Relaxed structures from a DFT study of C at the Σ13 (431)[-111] symmetric tilt grain boundary in fcc Cu

They can include metastable forms and reference structures, such as a clean host or a free molecule. Learned potentials proposed many of the starting structures, and made any amorphous part.

A slab (CCu204), relaxed in r2SCAN with the first 30 atoms held:
205
Lattice="8.2576 5.2632 0 -2.0644 10.5264 0 0 0 36.46" pbc="T T F"
Cu -0.029 3.389 15.951
Cu 2.035 8.652 15.951
Cu 4.101 13.914 15.951
Cu 2.105 2.071 16.213
Cu 4.17 7.334 16.213
Cu 6.234 12.597 16.213
Cu 0.033 5.803 16.358
Cu 6.226 5.803 16.358
Cu 2.098 11.066 16.358
Cu -0.005 1.479 17.526
Cu 4.051 5.285 17.508
Cu 2.059 6.742 17.526
Cu -0.078 10.548 17.508
Cu 6.115 10.548 17.508
Cu 4.125 12.004 17.526
Cu 4.105 2.859 17.551
Cu 1.799 4.215 17.596
Cu -0.025 8.122 17.551
Cu 6.169 8.122 17.551
Cu 3.864 9.479 17.596
Cu 5.928 14.742 17.596
Cu 0.005 5.762 18.693
Cu 6.199 5.762 18.693
Cu 2.071 11.025 18.693
Cu 2.086 2.026 18.859
Cu 4.151 7.29 18.859
Cu 6.215 12.553 18.859
Cu -0.052 3.346 19.14
Cu 2.012 8.609 19.14
Cu 4.077 13.871 19.14
Cu 4.171 4.81 6.501
Cu 0.041 10.073 6.5
Cu 6.235 10.072 6.501
Cu 0.015 3.399 6.797
Cu 2.08 8.664 6.797
Cu 4.144 13.926 6.797
Cu 2.07 1.973 7.096
Cu 4.135 7.237 7.097
Cu 6.198 12.499 7.097
Cu 0.016 5.819 7.394
Cu 6.21 5.82 7.393
Cu 2.08 11.083 7.394
Cu 2.071 4.391 7.725
Cu 4.135 9.655 7.725
Cu 6.2 14.918 7.723
Cu 4.126 2.947 8.061
Cu -0.002 8.21 8.061
Cu 6.191 8.21 8.062
Cu 0 1.536 8.405
Cu 2.064 6.799 8.404
Cu 4.128 12.062 8.405
Cu 4.126 5.415 8.817
Cu -0.003 10.678 8.816
Cu 6.19 10.678 8.818
Cu 0.013 3.986 9.158
Cu 6.206 3.987 9.158
Cu 2.077 9.25 9.158
Cu 2.074 2.581 9.515
Cu 4.138 7.845 9.515
Cu 6.202 13.108 9.514
Cu 0.024 6.424 9.844
Cu 6.217 6.424 9.844
Cu 2.088 11.687 9.845
Cu 2.082 5.008 10.209
Cu 4.146 10.271 10.209
Cu 6.21 15.534 10.208
Cu 4.141 3.581 10.53
Cu 0.012 8.844 10.53
Cu 6.205 8.844 10.532
Cu 0.02 2.168 10.908
Cu 2.084 7.432 10.908
Cu 4.148 12.695 10.907
Cu 4.155 6.022 11.251
Cu 0.026 11.285 11.251
Cu 6.219 11.286 11.251
Cu 0.022 4.593 11.589
Cu 6.215 4.593 11.588
Cu 2.087 9.856 11.589
Cu 2.074 3.183 11.972
Cu 4.139 8.447 11.972
Cu 6.203 13.71 11.972
Cu 0.032 7.027 12.297
Cu 6.225 7.026 12.298
Cu 2.096 12.29 12.298
Cu 0.04 0.352 12.67
Cu 2.104 5.615 12.671
Cu 4.168 10.879 12.67
Cu 4.141 4.177 12.952
Cu 0.012 9.44 12.953
Cu 6.205 9.44 12.954
Cu 0.018 2.777 13.397
Cu 2.083 8.04 13.398
Cu 4.148 13.303 13.396
Cu 2.107 1.381 13.716
Cu 4.172 6.645 13.716
Cu 6.237 11.908 13.716
Cu 0.046 5.194 14.009
Cu 6.24 5.194 14.009
Cu 2.111 10.457 14.01
Cu 2.052 3.798 14.466
Cu 4.116 9.062 14.467
Cu 6.181 14.325 14.466
Cu 0.03 7.64 14.77
Cu 6.224 7.64 14.771
Cu 2.095 12.903 14.771
Cu 0.074 0.945 15.132
Cu 2.139 6.207 15.133
Cu 4.204 11.472 15.132
Cu 4.161 4.745 15.294
Cu 0.032 10.009 15.293
Cu 6.225 10.009 15.295
Cu 4.117 4.697 19.725
Cu -0.013 9.956 19.725
Cu 6.181 9.96 19.724
Cu 0.042 0.891 19.911
Cu 2.106 6.156 19.914
Cu 4.169 11.419 19.917
Cu 0.003 7.59 20.293
Cu 6.197 7.593 20.289
Cu 2.066 12.857 20.288
Cu 2.022 3.753 20.596
Cu 4.088 9.016 20.603
Cu 6.151 14.278 20.602
Cu 0.005 5.148 21.045
Cu 6.199 5.144 21.041
Cu 2.07 10.407 21.045
Cu 2.073 1.326 21.34
Cu 4.137 6.59 21.338
Cu 6.202 11.853 21.339
Cu -0.009 2.723 21.661
Cu 2.055 7.985 21.667
Cu 4.12 13.248 21.666
Cu 4.11 4.13 22.088
Cu -0.017 9.392 22.091
Cu 6.177 9.393 22.089
Cu 0.005 0.301 22.382
Cu 2.069 5.563 22.381
Cu 4.132 10.828 22.392
Cu 2.064 12.24 22.75
Cu -0.003 6.976 22.766
Cu 6.189 6.976 22.752
Cu 2.047 3.133 23.085
Cu 4.112 8.396 23.093
Cu 6.178 13.658 23.089
Cu -0.007 4.54 23.463
Cu 6.184 4.54 23.457
Cu 2.057 9.804 23.466
Cu 4.121 5.971 23.798
Cu -0.004 11.23 23.807
Cu 6.186 11.23 23.804
Cu -0.01 2.12 24.132
Cu 2.057 7.382 24.143
Cu 4.122 12.648 24.144
Cu 4.112 3.53 24.516
Cu -0.008 8.794 24.524
Cu 6.18 8.795 24.512
Cu 2.057 4.956 24.842
Cu 6.183 15.479 24.844
Cu 4.119 10.217 24.859
Cu -0.008 6.366 25.214
Cu 6.181 6.369 25.196
Cu 2.062 11.633 25.201
Cu 2.045 2.523 25.552
Cu 4.111 7.788 25.56
Cu 6.183 13.046 25.55
Cu -0.017 3.934 25.907
Cu 6.181 3.939 25.905
Cu 2.055 9.203 25.924
Cu 4.113 5.365 26.25
Cu -0.015 10.617 26.256
Cu 6.18 10.618 26.261
Cu -0.022 1.515 26.589
Cu 2.054 6.783 26.606
Cu 4.123 12.042 26.605
Cu 6.161 8.192 26.949
Cu 4.115 2.94 26.951
Cu -0.012 8.202 26.971
Cu 2.045 4.348 27.282
Cu 4.104 9.613 27.31
Cu 6.187 14.868 27.29
Cu -0.024 5.761 27.641
Cu 6.165 5.764 27.634
Cu 2.032 11.04 27.645
Cu 1.991 1.913 28.027
Cu 4.098 7.152 28.049
Cu 6.178 12.414 28.033
Cu -0.049 3.307 28.369
Cu 2.053 8.538 28.416
Cu 4.105 13.83 28.367
Cu 4.104 4.763 28.719
Cu 6.188 10.004 28.739
Cu -0.046 9.97 28.832
Cu -0.04 0.892 29.072
Cu 2.053 6.153 29.066
Cu 4.176 11.436 29.073
Cu -0.032 7.551 29.368
Cu 6.187 7.564 29.36
C 0.854 11.538 29.447
Cu 2.121 12.935 29.458
Cu 2.052 3.744 29.668
Cu 4.166 8.986 29.666
Cu 6.138 14.228 29.66
Cu 0.025 5.133 29.962
Cu 6.18 5.123 29.954
Cu 2.194 10.36 30.041
